Relaxed crystal structures

Ge4SiSe6 (P1), no spin, relaxed in r2SCAN+rVV10:
{"group": "P1", "cell": {"a": 8.168, "b": 6.936, "c": 13.437, "alpha": 73.42, "beta": 119.42, "gamma": 81.94}, "sites": [["Ge", "1a", 0, 0.0456, 0], ["Ge", "1a", -0.0295, 0.8069, 0.4396], ["Ge", "1a", -0.1046, 0.5123, 0.1802], ["Ge", "1a", 0.0663, 0.5337, 0.7782], ["Ge", "1a", 0.298, 0.8223, 0.7103], ["Ge", "1a", 0.3874, 0.6348, 0.3013], ["Ge", "1a", 0.605, 1.0275, 0.163], ["Ge", "1a", 0.6591, 0.2844, 0.6729], ["Si", "1a", 0.5425, 0.8763, 0.5805], ["Si", "1a", 0.4474, 0.5869, 0.0758], ["Se", "1a", 0.043, 0.1647, 0.8211], ["Se", "1a", 0.0894, 0.6729, 0.3212], ["Se", "1a", 0.2015, 0.0395, 0.4818], ["Se", "1a", 0.1426, 0.6553, 0.0445], ["Se", "1a", 0.3146, 0.0411, 0.1846], ["Se", "1a", 0.2189, 0.5035, 0.6543], ["Se", "1a", 0.671, 0.1232, 0.53], ["Se", "1a", 0.4552, 0.3806, -0.0294], ["Se", "1a", 0.5565, 0.8506, 0.0078], ["Se", "1a", 0.6515, 0.6247, 0.5272], ["Se", "1a", 0.6566, 0.7245, 0.7849], ["Se", "1a", 0.7057, 0.4104, 0.2802]]}
